Relaxed point defects in ZnGeN2 (C222)

Each is one defect in a periodic cell, named by the atoms that it adds and removes. Nearby atoms may have rearranged, and its site needn't be the most stable one. Unless it was free, the lattice is the bulk crystal's, which may come from another functional.

Zn in place of one N atom (Ge18N35Zn19, charge -1), loosely relaxed in r2SCAN:
72
Lattice="6.5661 -6.8659 0 -6.5661 -6.8659 0 0 4.5773 -9.0244" pbc="T T T"
Ge -2.168 -6.851 -8.983
Zn 0.003 -4.6 -9.019
N 3.293 -5.7 -8.085
N -3.178 -3.47 -8.089
N 3.273 -1.133 -8.027
Zn 1.048 -8.237 -7.876
N 5.38 -3.585 -7.861
N 1.103 -3.309 -7.882
N -1.079 -1.236 -7.884
N 1.118 1.285 -7.863
N -1.14 -5.789 -7.839
Zn 2.219 -4.587 -6.799
Ge 0.006 -2.277 -6.779
Zn 4.376 -2.249 -6.753
Zn -2.232 0.019 -6.817
Zn 2.216 0.017 -6.75
Ge 0.001 2.326 -6.78
Zn -2.212 -4.596 -6.721
Ge -0.046 -6.818 -6.636
Zn -4.175 -2.614 -6.609
N -1.119 -3.287 -5.669
N 1.105 -1.252 -5.659
N -1.103 1.256 -5.685
N 1.098 -5.711 -5.592
N -5.495 -3.604 -5.551
N -1.226 -7.848 -5.548
N 3.289 -3.423 -5.506
N -3.304 -1.137 -5.534
N -3.318 -5.703 -5.439
Zn -0.035 -9.113 -4.529
Ge 2.161 -6.823 -4.546
Ge 4.397 -4.57 -4.535
Zn -0.031 -4.543 -4.504
Ge -2.179 -2.254 -4.521
Ge 2.185 -2.292 -4.515
Zn 0.002 0.016 -4.522
Ge -2.246 -6.85 -4.422
Ge -4.419 -4.606 -4.42
N -3.343 -8.013 -3.468
N 3.309 -5.728 -3.549
N -3.274 -3.405 -3.537
N -1.119 -10.408 -3.365
N 1.104 -7.858 -3.402
N -1.088 -5.813 -3.364
N 1.117 -3.352 -3.394
N -1.092 -1.248 -3.364
N -5.492 -5.643 -3.293
Zn 2.223 -9.086 -2.315
Ge 0.013 -6.849 -2.273
Zn 4.359 -6.843 -2.269
Zn 2.245 -4.58 -2.271
Zn -2.159 -4.53 -2.298
Ge 0.02 -2.332 -2.312
Ge -0.009 -11.409 -2.244
Zn -2.215 -9.151 -2.247
Zn -4.352 -6.846 -2.174
N 1.11 -10.305 -1.26
N -1.069 -7.898 -1.173
N 1.116 -5.817 -1.161
N -1.081 -3.303 -1.165
N 1.14 -1.354 -1.235
N -3.156 -5.681 -1.085
N 5.475 -5.597 -1.12
N 3.293 -7.978 -1.003
N 3.294 -3.447 -0.98
Zn -0.166 -0.285 -0.223
Ge -4.377 -4.537 -0.108
Ge -4.37 -9.145 -0.005
Ge 2.181 -6.853 -0.002
Ge -2.139 -6.833 -0.048
Zn 0.02 -4.553 -0.007
Ge -2.2 -2.3 -0.026

Zn in place of one N atom (Ge18N35Zn19, charge -3), loosely relaxed in r2SCAN:
72
Lattice="6.5661 -6.8659 0 -6.5661 -6.8659 0 0 4.5773 -9.0244" pbc="T T T"
Ge -2.177 -6.835 -9.008
N 3.272 -5.693 -8.106
N -3.166 -3.484 -8.089
N 3.257 -1.117 -8.045
Zn 1.032 -8.252 -7.85
N -1.183 -5.751 -7.857
N 5.361 -3.587 -7.889
N 1.089 -3.302 -7.899
N -1.089 -1.227 -7.894
N 1.109 1.289 -7.871
Zn 2.202 -4.588 -6.816
Ge -0.006 -2.271 -6.79
Zn 4.378 -2.234 -6.785
Zn -2.254 0.031 -6.83
Zn 2.208 0.03 -6.762
Ge 0.003 2.359 -6.799
Ge -0.076 -6.826 -6.701
Zn -2.228 -4.577 -6.706
Zn -4.17 -2.533 -6.629
N -1.119 -3.277 -5.666
N 1.092 -1.238 -5.672
N -1.107 1.275 -5.706
N -1.251 -7.833 -5.559
N 1.06 -5.704 -5.622
N -5.476 -3.594 -5.565
N 3.275 -3.404 -5.536
N -3.269 -1.117 -5.51
N -3.329 -5.699 -5.439
Zn -0.029 -9.094 -4.567
Ge 2.142 -6.814 -4.587
Ge 4.386 -4.551 -4.559
Zn -0.039 -4.539 -4.513
Ge 2.171 -2.282 -4.53
Ge -2.168 -2.236 -4.501
Zn -0.016 0.034 -4.532
Ge -2.258 -6.845 -4.425
Ge -4.43 -4.597 -4.421
N 3.28 -5.703 -3.583
N -3.363 -8.005 -3.472
N -3.275 -3.405 -3.536
N -1.123 -10.377 -3.399
N 1.093 -7.847 -3.419
N -1.103 -5.803 -3.368
N 1.106 -3.343 -3.406
N -5.507 -5.641 -3.297
N -1.076 -1.228 -3.349
Ge -0.031 -11.395 -2.259
Zn -2.228 -9.15 -2.257
Zn 2.201 -9.088 -2.327
Ge 0 -6.847 -2.286
Zn 4.325 -6.833 -2.31
Zn 2.235 -4.572 -2.288
Zn -2.175 -4.528 -2.294
Ge 0.022 -2.321 -2.303
Zn -4.381 -6.841 -2.17
N 1.097 -10.308 -1.266
N -1.084 -7.89 -1.183
N 1.1 -5.806 -1.176
N 5.399 -5.569 -1.196
N -1.088 -3.304 -1.172
N 1.118 -1.34 -1.218
N -3.169 -5.682 -1.09
N 3.275 -7.97 -1.026
N 3.266 -3.435 -0.998
Zn -0.189 -0.204 -0.23
Ge -4.417 -4.581 -0.072
Zn -0.014 -9.176 -0.012
Ge -4.375 -9.127 -0.002
Ge -2.162 -6.832 -0.045
Ge 2.169 -6.843 -0.019
Zn 0.012 -4.543 -0.009
Ge -2.218 -2.297 -0.042

Zn in place of one N atom (Ge18N35Zn19, charge -2, atomic moments summing to 0.7 μB), loosely relaxed in r2SCAN:
72
Lattice="6.5661 -6.8659 0 -6.5661 -6.8659 0 0 4.5773 -9.0244" pbc="T T T"
Ge -2.181 -6.835 -9.005
N 3.274 -5.693 -8.105
N -3.172 -3.476 -8.093
N 3.256 -1.118 -8.044
Zn 1.04 -8.247 -7.862
N -1.172 -5.765 -7.853
N 5.363 -3.581 -7.883
N 1.09 -3.301 -7.896
N -1.09 -1.226 -7.895
N 1.107 1.293 -7.873
Zn 2.203 -4.587 -6.815
Ge -0.006 -2.268 -6.791
Zn 4.372 -2.235 -6.778
Zn -2.254 0.029 -6.831
Zn 2.206 0.031 -6.762
Ge -0.001 2.354 -6.797
Ge -0.064 -6.83 -6.689
Zn -2.226 -4.581 -6.717
Zn -4.172 -2.555 -6.623
N -1.122 -3.276 -5.671
N 1.092 -1.239 -5.672
N -1.112 1.275 -5.704
N -1.244 -7.837 -5.56
N 1.068 -5.709 -5.617
N -5.486 -3.594 -5.564
N 3.273 -3.408 -5.529
N -3.278 -1.119 -5.512
N -3.328 -5.697 -5.443
Zn -0.034 -9.099 -4.556
Ge 2.144 -6.815 -4.575
Ge 4.384 -4.553 -4.554
Zn -0.039 -4.54 -4.516
Ge 2.171 -2.281 -4.529
Ge -2.174 -2.241 -4.511
Zn -0.014 0.034 -4.534
Ge -2.257 -6.845 -4.43
Ge -4.429 -4.596 -4.426
N 3.283 -5.706 -3.576
N -3.361 -8.004 -3.474
N -3.278 -3.401 -3.539
N -1.127 -10.386 -3.39
N 1.094 -7.847 -3.414
N -1.101 -5.804 -3.372
N 1.103 -3.34 -3.408
N -1.086 -1.231 -3.359
N -5.506 -5.635 -3.3
Ge -0.029 -11.397 -2.256
Zn -2.229 -9.147 -2.256
Zn 2.205 -9.086 -2.325
Ge 0 -6.844 -2.285
Zn 4.327 -6.833 -2.302
Zn 2.231 -4.568 -2.286
Zn -2.172 -4.526 -2.299
Ge 0.016 -2.319 -2.31
Zn -4.374 -6.839 -2.174
N 1.097 -10.305 -1.267
N -1.083 -7.889 -1.184
N 1.101 -5.806 -1.175
N 5.41 -5.573 -1.181
N -1.091 -3.297 -1.175
N 1.117 -1.337 -1.227
N -3.169 -5.677 -1.093
N 3.276 -7.97 -1.021
N 3.268 -3.433 -0.994
Zn -0.188 -0.218 -0.23
Ge 2.154 -11.433 -0.087
Ge -2.159 -6.828 -0.051
Zn -0.013 -9.175 -0.008
Ge 4.35 -9.159 -0.039
Ge -4.381 -9.124 -0.006
Ge 2.168 -6.843 -0.017
Zn 0.009 -4.541 -0.013

Zn in place of one Ge atom (Ge17N36Zn19, charge -2), relaxed in r2SCAN:
72
Lattice="6.5661 -6.8659 0 -6.5661 -6.8659 0 0 4.5773 -9.0244" pbc="T T T"
Ge -4.389 -4.574 -8.988
N 3.268 -5.714 -8.044
N -3.35 -3.492 -7.98
N 3.282 -1.147 -8.041
N 1.088 -7.886 -7.874
N -1.107 -5.833 -7.866
N 5.461 -3.546 -7.875
N 1.11 -3.312 -7.855
N 1.073 1.231 -7.874
N -1.024 -1.178 -7.806
Ge -0.005 -6.862 -6.771
Zn -2.24 -4.56 -6.784
Zn 2.214 -4.574 -6.777
Zn -4.345 -2.301 -6.804
Zn 4.348 -2.29 -6.769
Ge -0.005 -2.248 -6.773
Zn -2.205 -0.02 -6.8
Zn 2.203 0.001 -6.767
Ge -0.003 2.276 -6.772
N -1.112 -7.896 -5.66
N 1.105 -5.828 -5.67
N -5.486 -3.546 -5.655
N -1.095 -3.322 -5.663
N -1.118 1.26 -5.664
N 1.131 -1.262 -5.632
N -3.288 -5.731 -5.479
N 3.284 -3.434 -5.488
N -3.283 -1.144 -5.511
Zn -0.003 -9.153 -4.505
Ge -2.179 -6.865 -4.494
Ge 2.186 -6.867 -4.532
Ge -4.4 -4.579 -4.514
Zn -0.008 -4.579 -4.517
Ge 4.395 -4.579 -4.515
Ge -2.18 -2.294 -4.533
Ge 2.186 -2.29 -4.493
Zn -0.002 -0.004 -4.527
N -3.281 -8.014 -3.513
N 3.284 -5.722 -3.537
N -3.289 -3.427 -3.544
N -1.112 -10.416 -3.365
N 1.127 -7.894 -3.393
N -1.087 -5.834 -3.365
N -5.489 -5.61 -3.372
N 1.1 -3.328 -3.356
N -1.106 -1.259 -3.368
Ge -0.002 -11.432 -2.256
Zn 2.203 -9.159 -2.263
Ge -0.004 -6.908 -2.253
Zn 4.348 -6.871 -2.26
Zn 2.215 -4.581 -2.253
Ge -0.004 -2.291 -2.255
Zn -2.201 -9.141 -2.228
Zn -4.343 -6.856 -2.226
Zn -2.239 -4.602 -2.245
N 1.075 -10.387 -1.152
N -1.028 -7.974 -1.22
N 1.116 -5.842 -1.172
N 5.455 -5.61 -1.154
N -1.111 -3.323 -1.164
N 1.093 -1.268 -1.152
N 3.284 -8.011 -0.983
N -3.35 -5.663 -1.045
N 3.27 -3.442 -0.98
Ge -2.18 -11.435 0
Zn -0.023 -9.122 -0.003
Zn -6.554 -6.867 -0.004
Zn -2.162 -6.866 -0.001
Ge 2.164 -6.868 -0.002
Ge -4.39 -4.582 -0.039
Zn -0.022 -4.611 -0.004
Ge -2.18 -2.302 -0.004

Zn in place of one Ge atom (Ge17N36Zn19, charge -1, atomic moments summing to 0.8 μB), relaxed in r2SCAN:
72
Lattice="6.5661 -6.8659 0 -6.5661 -6.8659 0 0 4.5773 -9.0244" pbc="T T T"
Zn -0.015 -4.557 -9.022
Zn -2.168 -2.277 -9.01
Ge 2.166 2.276 -9.012
N 3.272 -5.713 -8.042
N -3.349 -3.506 -7.979
N 3.281 -1.144 -8.042
N 1.097 -7.889 -7.878
N -1.102 -5.837 -7.868
N 5.463 -3.542 -7.877
N 1.107 -3.314 -7.858
N 1.075 1.231 -7.873
N -1.034 -1.191 -7.805
Ge 0 -6.866 -6.77
Zn -2.228 -4.578 -6.781
Zn 2.213 -4.573 -6.774
Zn -4.345 -2.289 -6.801
Ge 0.004 -2.26 -6.762
Zn 4.347 -2.29 -6.77
Zn -2.205 -0.001 -6.794
Zn 2.205 -0.003 -6.765
Ge -0.007 2.281 -6.775
N -1.107 -7.9 -5.662
N 1.103 -5.828 -5.668
N -5.467 -3.542 -5.67
N -1.102 -3.324 -5.667
N -1.114 1.262 -5.662
N 1.128 -1.26 -5.633
N -3.283 -5.73 -5.486
N 3.283 -3.432 -5.49
N -3.283 -1.143 -5.515
Zn 0.004 -9.153 -4.513
Ge -2.177 -6.87 -4.498
Ge 2.179 -6.861 -4.526
Ge -4.391 -4.58 -4.512
Zn -0.009 -4.579 -4.516
Ge 4.39 -4.575 -4.515
Ge -2.177 -2.293 -4.529
Ge 2.184 -2.291 -4.494
Zn 0 -0.003 -4.523
N -3.283 -8.013 -3.514
N 3.282 -5.722 -3.533
N -3.288 -3.424 -3.542
N -1.103 -10.409 -3.372
N 1.117 -7.896 -3.381
N -1.095 -5.833 -3.362
N -5.482 -5.606 -3.375
N 1.097 -3.33 -3.358
N -1.106 -1.257 -3.369
Ge 0 -11.432 -2.257
Zn 2.207 -9.157 -2.261
Zn 4.349 -6.87 -2.26
Zn 2.207 -4.584 -2.254
Ge -0.007 -2.292 -2.259
Zn -2.205 -9.149 -2.241
Zn -4.343 -6.856 -2.232
Ge -0.015 -6.894 -2.247
Zn -2.239 -4.597 -2.246
N 1.077 -10.384 -1.153
N -1.048 -7.983 -1.201
N 1.1 -5.839 -1.159
N 5.459 -5.609 -1.159
N -1.114 -3.323 -1.16
N 1.093 -1.268 -1.155
N 3.281 -8.006 -0.985
N -3.344 -5.672 -1.038
N 3.275 -3.443 -0.987
Ge -2.177 -11.441 -0.003
Zn -6.556 -6.865 -0.008
Ge 2.166 -6.867 0.001
Ge -4.388 -4.575 -0.037
Zn -0.026 -4.6 -0.005
Ge -2.182 -2.292 -0.004

Ge in place of one N atom (Ge19N35Zn18, charge +1), relaxed in r2SCAN:
72
Lattice="6.5661 -6.8659 0 -6.5661 -6.8659 0 0 4.5773 -9.0244" pbc="T T T"
Ge -2.183 -6.848 -8.98
N 3.299 -5.695 -8.062
N -3.241 -3.438 -8.092
N 3.283 -1.136 -8.024
Ge 1.026 -8.196 -7.926
N 5.407 -3.584 -7.852
N 1.105 -3.308 -7.879
N -1.092 -1.241 -7.883
N 1.112 1.272 -7.866
N -1.125 -5.78 -7.846
Zn 2.218 -4.564 -6.789
Ge 0.006 -2.275 -6.778
Zn -2.21 0.015 -6.798
Zn 2.212 0.005 -6.75
Ge -0.007 2.282 -6.767
Zn -2.224 -4.578 -6.733
Zn 4.351 -2.271 -6.749
Ge -0.111 -6.761 -6.593
Zn -4.105 -2.608 -6.555
N -1.122 -3.291 -5.673
N 1.103 -1.254 -5.66
N -1.104 1.249 -5.666
N -1.206 -7.867 -5.566
N 1.103 -5.741 -5.615
N -5.493 -3.579 -5.598
N -3.31 -5.704 -5.459
N 3.289 -3.432 -5.498
N -3.304 -1.125 -5.525
Zn -0.03 -9.127 -4.503
Ge 2.161 -6.828 -4.519
Ge 4.396 -4.571 -4.524
Zn -0.027 -4.542 -4.503
Ge -2.164 -2.26 -4.506
Ge 2.18 -2.294 -4.52
Zn 0.01 0.004 -4.517
Ge -2.243 -6.853 -4.432
Ge -4.411 -4.599 -4.445
N -3.329 -8.02 -3.486
N 3.306 -5.725 -3.536
N -3.283 -3.403 -3.539
N -1.113 -10.41 -3.355
N 1.099 -7.867 -3.388
N -1.088 -5.821 -3.37
N 1.118 -3.353 -3.39
N -1.09 -1.245 -3.357
N -5.482 -5.628 -3.313
Ge 0.009 -11.405 -2.257
Zn -2.215 -9.15 -2.252
Zn 2.233 -9.082 -2.305
Ge 0.008 -6.849 -2.264
Zn 4.351 -6.848 -2.272
Zn 2.233 -4.582 -2.266
Zn -2.16 -4.539 -2.312
Ge 0.015 -2.343 -2.312
Zn -4.354 -6.866 -2.219
N 1.119 -10.321 -1.226
N -1.083 -7.899 -1.168
N 1.116 -5.82 -1.157
N -1.088 -3.313 -1.162
N 1.128 -1.338 -1.22
N -3.185 -5.694 -1.084
N 5.503 -5.58 -1.099
N 3.303 -7.979 -0.991
N 3.3 -3.444 -0.982
Zn -0.244 -0.317 -0.28
Ge -4.286 -4.48 -0.157
Zn 0.012 -9.147 0
Ge 2.18 -6.851 0
Ge -2.136 -6.833 -0.047
Zn 0.014 -4.568 -0.009
Ge -2.188 -2.298 -0.022
Ge 2.181 -2.309 -0.016

Ge in place of one N atom (Ge19N35Zn18, charge +3), relaxed in r2SCAN:
72
Lattice="6.5661 -6.8659 0 -6.5661 -6.8659 0 0 4.5773 -9.0244" pbc="T T T"
Ge 2.184 -2.278 -9.02
N 3.259 -5.634 -8.103
N -3.266 -3.5 -8.035
N 3.288 -1.147 -8.038
N 1.089 -7.835 -7.865
N -1.108 -5.837 -7.903
N 5.477 -3.527 -7.86
N 1.101 -3.314 -7.901
N -1.119 -1.312 -7.824
N 1.098 1.23 -7.845
Zn -4.648 -2.521 -7.1
Zn -1.944 0.294 -7.132
Ge -0.061 -6.827 -6.753
Zn -2.202 -4.627 -6.754
Zn 2.21 -4.537 -6.783
Zn 4.347 -2.274 -6.755
Ge 0.005 2.292 -6.765
Ge 0.054 -2.34 -6.728
Zn 2.23 -0.025 -6.748
Ge -3.222 -1.129 -5.798
N 1.005 -5.71 -5.695
N -1.007 -3.446 -5.668
N -1.106 -7.89 -5.647
N -5.454 -3.526 -5.637
N 1.111 -1.269 -5.644
N -1.106 1.234 -5.641
N -3.279 -5.733 -5.485
N 3.281 -3.429 -5.498
Zn -0.022 -9.134 -4.495
Ge -2.187 -6.875 -4.491
Ge -4.366 -4.607 -4.491
Ge 4.382 -4.543 -4.509
Ge 2.187 -2.293 -4.492
Zn 0.031 -0.029 -4.487
Ge 1.968 -6.638 -4.433
Zn -0.011 -4.582 -4.416
Ge -1.991 -2.494 -4.406
N -3.283 -8.017 -3.507
N 3.27 -5.699 -3.517
N -3.27 -3.475 -3.477
N -1.093 -10.412 -3.366
N -5.462 -5.616 -3.359
N 1.084 -7.864 -3.349
N -1.117 -5.839 -3.327
N 1.122 -3.335 -3.33
N -1.05 -1.289 -3.319
Ge 0.008 -11.442 -2.266
Zn -2.217 -9.169 -2.259
Zn 2.223 -9.132 -2.273
Zn -4.348 -6.871 -2.25
Zn 4.366 -6.868 -2.289
Ge -0.047 -6.867 -2.208
Zn -2.208 -4.608 -2.191
Zn 2.2 -4.574 -2.206
Ge 0.054 -2.297 -2.203
N 1.105 -10.39 -1.174
N 5.477 -5.623 -1.168
N -1.122 -7.918 -1.126
N 1.077 -5.831 -1.133
N -1.097 -3.318 -1.126
N 1.139 -1.261 -1.104
N 3.279 -7.965 -1.023
N 3.304 -3.462 -0.99
N -3.294 -5.733 -0.941
Ge 4.397 -9.071 -0.053
Ge 2.174 -11.402 -0.035
Zn 0.004 -9.164 -0.001
Ge -2.203 -6.904 -0.001
Zn 6.542 -6.865 -0.039
Zn 0.02 -4.579 -0.007
Ge 4.402 -4.604 -0.005
Ge 2.187 -2.361 -0.01

Ge in place of one N atom (Ge19N35Zn18, charge +5), loosely relaxed in r2SCAN:
72
Lattice="6.5661 -6.8659 0 -6.5661 -6.8659 0 0 4.5773 -9.0244" pbc="T T T"
Zn -0.01 -4.59 -9.012
Ge 4.405 -4.54 -9.02
Ge 2.18 -2.27 -9.02
Zn 0.014 -0.006 -9.016
N -3.226 -3.509 -8.067
N 3.287 -5.695 -8.045
N 3.273 -1.135 -8.044
N 1.08 -7.844 -7.88
N -1.11 -5.839 -7.896
N 5.473 -3.511 -7.859
N 1.1 -3.316 -7.909
N -1.121 -1.282 -7.842
N 1.106 1.261 -7.834
Zn -4.496 -2.419 -7.22
Zn -2.048 0.143 -6.937
Ge -0.048 -6.849 -6.789
Zn -2.22 -4.64 -6.786
Zn 2.244 -4.51 -6.82
Ge 0.056 -2.283 -6.793
Zn 4.311 -2.275 -6.785
Zn 2.213 -0.034 -6.773
Ge -0.02 2.299 -6.796
N -1.125 -7.876 -5.676
N 1.059 -5.736 -5.739
N -1.074 -3.378 -5.73
N -5.404 -3.503 -5.583
N 1.102 -1.267 -5.65
N -1.081 1.267 -5.643
N -3.267 -5.747 -5.498
N 3.284 -3.431 -5.492
Ge 2.236 -8.907 -4.814
Zn -0.319 -9.156 -4.488
Ge -2.196 -6.891 -4.497
Ge -4.404 -4.76 -4.491
Zn 0.005 -4.577 -4.477
Ge 4.398 -4.547 -4.524
Ge 2.183 -2.291 -4.505
Zn 0.026 -0.012 -4.529
Ge 2.003 -6.508 -4.419
Ge -1.799 -2.529 -4.34
N -3.394 -3.297 -3.657
N -3.284 -8.023 -3.512
N 3.327 -5.712 -3.52
N 1.137 -7.895 -3.416
N -1.105 -5.831 -3.365
N 1.096 -3.327 -3.352
N -1.12 -10.438 -3.325
N -5.474 -5.654 -3.319
N -1.048 -1.247 -3.321
Ge -0.005 -11.457 -2.235
Zn -2.252 -9.175 -2.232
Zn -4.331 -6.902 -2.224
Ge -0.059 -6.865 -2.205
Zn 4.358 -6.869 -2.242
Zn 2.198 -4.559 -2.218
Ge 0.077 -2.292 -2.182
Zn 2.202 -9.127 -2.053
Zn -2.137 -4.66 -2.124
N -1.115 -7.93 -1.152
N 1.092 -5.848 -1.175
N 5.462 -5.624 -1.161
N -1.106 -3.307 -1.151
N 1.099 -10.421 -1.149
N 1.136 -1.255 -1.095
N 3.309 -7.974 -0.97
N -3.288 -5.736 -0.952
N 3.285 -3.471 -0.99
Ge 2.188 -11.419 -0.004
Ge -2.162 -6.892 -0.001
Zn 6.532 -6.858 -0.036
Ge 4.393 -4.601 -0.008
Ge 2.197 -2.355 -0.011

Ge in place of one N atom (Ge19N35Zn18, charge -1), loosely relaxed in r2SCAN:
72
Lattice="6.5661 -6.8659 0 -6.5661 -6.8659 0 0 4.5773 -9.0244" pbc="T T T"
N 3.291 -5.679 -8.095
N -3.199 -3.479 -8.089
N 3.264 -1.122 -8.051
Ge 1.078 -8.217 -7.866
N -1.178 -5.759 -7.872
N 5.399 -3.575 -7.875
N 1.088 -3.303 -7.894
N -1.103 -1.238 -7.892
N 1.102 1.282 -7.873
Zn 2.204 -4.578 -6.809
Ge -0.011 -2.274 -6.786
Zn 4.356 -2.254 -6.784
Zn -2.252 0.018 -6.814
Zn 2.209 0.021 -6.767
Ge -0.005 2.317 -6.78
Ge -0.121 -6.789 -6.692
Zn -2.241 -4.571 -6.724
Zn -4.118 -2.479 -6.581
N -1.117 -3.291 -5.665
N 1.088 -1.24 -5.676
N -1.117 1.268 -5.687
N -1.224 -7.851 -5.588
N 1.069 -5.743 -5.643
N -5.472 -3.588 -5.596
N -3.322 -5.707 -5.454
N 3.267 -3.41 -5.526
N -3.217 -1.104 -5.442
Zn -0.022 -9.112 -4.557
Ge 2.153 -6.826 -4.564
Ge 4.377 -4.552 -4.548
Zn -0.022 -4.549 -4.513
Ge -2.149 -2.261 -4.479
Ge 2.164 -2.281 -4.531
Zn -0.014 0.024 -4.526
Ge -2.247 -6.852 -4.446
Ge -4.421 -4.593 -4.449
N 3.264 -5.694 -3.575
N -3.352 -8.005 -3.492
N -3.278 -3.415 -3.529
N -1.123 -10.374 -3.401
N 1.094 -7.859 -3.41
N -1.099 -5.816 -3.376
N 1.099 -3.333 -3.397
N -5.502 -5.621 -3.317
N -1.072 -1.24 -3.341
Ge -0.036 -11.396 -2.273
Zn -2.235 -9.148 -2.265
Zn 2.207 -9.096 -2.317
Ge -0.002 -6.851 -2.281
Zn 4.305 -6.847 -2.323
Zn 2.219 -4.57 -2.283
Zn -2.172 -4.547 -2.293
Ge 0.022 -2.315 -2.285
Zn -4.384 -6.85 -2.205
N 1.094 -10.325 -1.244
N -1.094 -7.892 -1.186
N 1.1 -5.817 -1.172
N 5.353 -5.545 -1.242
N -1.091 -3.311 -1.169
N 1.097 -1.303 -1.196
N -3.198 -5.694 -1.08
N 3.281 -7.981 -1.013
N 3.251 -3.421 -1.003
Zn -0.234 -0.133 -0.244
Ge -4.348 -4.52 -0.114
Ge -2.201 -11.407 -0.006
Zn -0.016 -9.159 -0.014
Ge -4.392 -9.132 -0.007
Ge -2.167 -6.847 -0.041
Ge 2.17 -6.849 -0.018
Zn 0.006 -4.559 -0.008
Ge -2.185 -2.281 -0.033

Ge in place of one N atom (Ge19N35Zn18, charge +2, atomic moments summing to 0.8 μB), loosely relaxed in r2SCAN:
72
Lattice="6.5661 -6.8659 0 -6.5661 -6.8659 0 0 4.5773 -9.0244" pbc="T T T"
Ge -2.201 -6.851 -8.986
N 3.307 -5.7 -8.064
N -3.274 -3.41 -8.088
N 3.281 -1.14 -8.024
Ge 1.046 -8.145 -7.928
N -1.116 -5.797 -7.85
N 1.107 -3.314 -7.881
N -1.09 -1.245 -7.883
N 1.109 1.268 -7.862
N 5.43 -3.561 -7.848
Zn 2.214 -4.57 -6.797
Ge 0.011 -2.278 -6.781
Zn -2.198 0.013 -6.797
Ge -0.003 2.278 -6.76
Zn -2.23 -4.569 -6.735
Zn 4.326 -2.285 -6.747
Zn 2.209 0.001 -6.749
Ge -0.19 -6.765 -6.54
Zn -4.099 -2.592 -6.529
N -1.113 -3.301 -5.676
N 1.102 -1.257 -5.661
N -1.105 1.252 -5.667
N 1.101 -5.785 -5.647
N -5.491 -3.569 -5.603
N -1.233 -7.898 -5.546
N -3.305 -5.705 -5.464
N 3.274 -3.445 -5.499
N -3.287 -1.123 -5.518
Zn -0.03 -9.139 -4.487
Ge 2.167 -6.846 -4.51
Ge 4.391 -4.575 -4.526
Zn -0.021 -4.545 -4.503
Ge -2.148 -2.264 -4.503
Ge 2.175 -2.296 -4.521
Zn 0.014 0.007 -4.523
Ge -2.257 -6.853 -4.417
Ge -4.402 -4.594 -4.448
N -3.337 -8.027 -3.481
N 3.296 -5.723 -3.537
N -3.272 -3.404 -3.539
N -1.121 -10.414 -3.353
N 1.1 -7.879 -3.384
N -1.076 -5.83 -3.378
N 1.115 -3.35 -3.381
N -1.083 -1.239 -3.356
N -5.478 -5.621 -3.323
Ge 0.013 -11.4 -2.27
Zn -2.219 -9.152 -2.252
Zn 2.247 -9.082 -2.305
Ge 0.011 -6.857 -2.26
Zn 4.343 -6.849 -2.284
Zn 2.227 -4.584 -2.261
Zn -2.133 -4.534 -2.325
Ge 0.017 -2.33 -2.305
Zn -4.355 -6.863 -2.231
N 1.125 -10.326 -1.224
N -1.085 -7.909 -1.164
N 1.115 -5.825 -1.156
N -1.079 -3.307 -1.157
N 1.119 -1.301 -1.194
N -3.165 -5.703 -1.108
N 5.503 -5.565 -1.103
N 3.311 -7.978 -0.988
N 3.292 -3.434 -0.976
Zn -0.289 -0.293 -0.297
Ge -4.237 -4.472 -0.209
Ge -2.126 -6.832 -0.05
Zn 0.022 -9.145 -0.004
Ge 2.178 -6.855 -0.001
Zn 0.017 -4.573 -0.007
Ge -2.177 -2.292 -0.021
Ge 2.167 -2.31 -0.011

Ge in place of one Zn atom (Ge19N36Zn17, charge +2), loosely relaxed in r2SCAN:
72
Lattice="6.5661 -6.8659 0 -6.5661 -6.8659 0 0 4.5773 -9.0244" pbc="T T T"
Ge -2.181 -6.872 -9.023
Zn 0.016 -4.575 -9.02
N 3.286 -5.724 -8.033
N -3.344 -3.356 -7.97
N 3.28 -1.139 -8.044
N -1.078 -5.85 -7.879
N 5.453 -3.532 -7.881
N 1.106 -3.32 -7.876
N -1.091 -1.244 -7.861
N 1.1 1.262 -7.866
N 1.151 -7.972 -7.801
Zn -2.18 -4.611 -6.76
Zn 2.215 -4.568 -6.772
Ge -4.36 -2.289 -6.77
Ge 0.021 -2.288 -6.769
Zn 4.327 -2.289 -6.77
Zn -2.178 0.032 -6.783
Zn 2.214 -0.008 -6.77
Ge -0.025 2.289 -6.806
Ge -0.024 -6.864 -6.732
N -1.118 -7.908 -5.658
N 1.105 -5.838 -5.672
N -5.413 -3.471 -5.735
N -1.097 -3.331 -5.68
N 1.109 -1.255 -5.662
N -1.083 1.275 -5.66
N -3.339 -1.22 -5.568
N -3.28 -5.718 -5.503
N 3.281 -3.436 -5.493
Zn -0.038 -9.137 -4.48
Ge -2.184 -6.869 -4.502
Ge 2.141 -6.86 -4.502
Ge -4.358 -4.584 -4.502
Zn 0.009 -4.578 -4.503
Ge 4.385 -4.572 -4.516
Ge -2.144 -2.325 -4.509
Ge 2.177 -2.291 -4.512
Zn 0.016 -0.002 -4.524
N 3.292 -5.751 -3.553
N -3.287 -8.011 -3.526
N -3.283 -3.423 -3.529
N -1.096 -10.411 -3.363
N 1.097 -7.909 -3.352
N -1.1 -5.836 -3.361
N -5.466 -5.585 -3.385
N 1.105 -3.323 -3.358
N -1.109 -1.251 -3.385
Ge 0 -11.442 -2.256
Zn -2.218 -9.15 -2.261
Zn -4.352 -6.863 -2.278
Zn 4.348 -6.875 -2.256
Zn -2.202 -4.58 -2.259
Zn 2.221 -4.577 -2.26
Ge -0.005 -2.291 -2.269
Zn 2.215 -9.157 -2.24
Ge -0.004 -6.861 -2.246
N 1.11 -5.83 -1.157
N 5.463 -5.608 -1.152
N -1.106 -3.317 -1.156
N 1.099 -1.242 -1.161
N 1.105 -10.433 -1.128
N -1.114 -7.903 -1.132
N 3.28 -8.01 -0.985
N -3.283 -5.731 -0.983
N 3.291 -3.402 -0.958
Ge 2.178 -6.864 -0.002
Zn 6.529 -6.883 -0.036
Ge -2.143 -6.83 -0.007
Ge -4.357 -4.57 -0.012
Zn 0.009 -4.577 -0.018
Ge -2.183 -2.286 -0.013
Ge 2.139 -2.295 -0.013
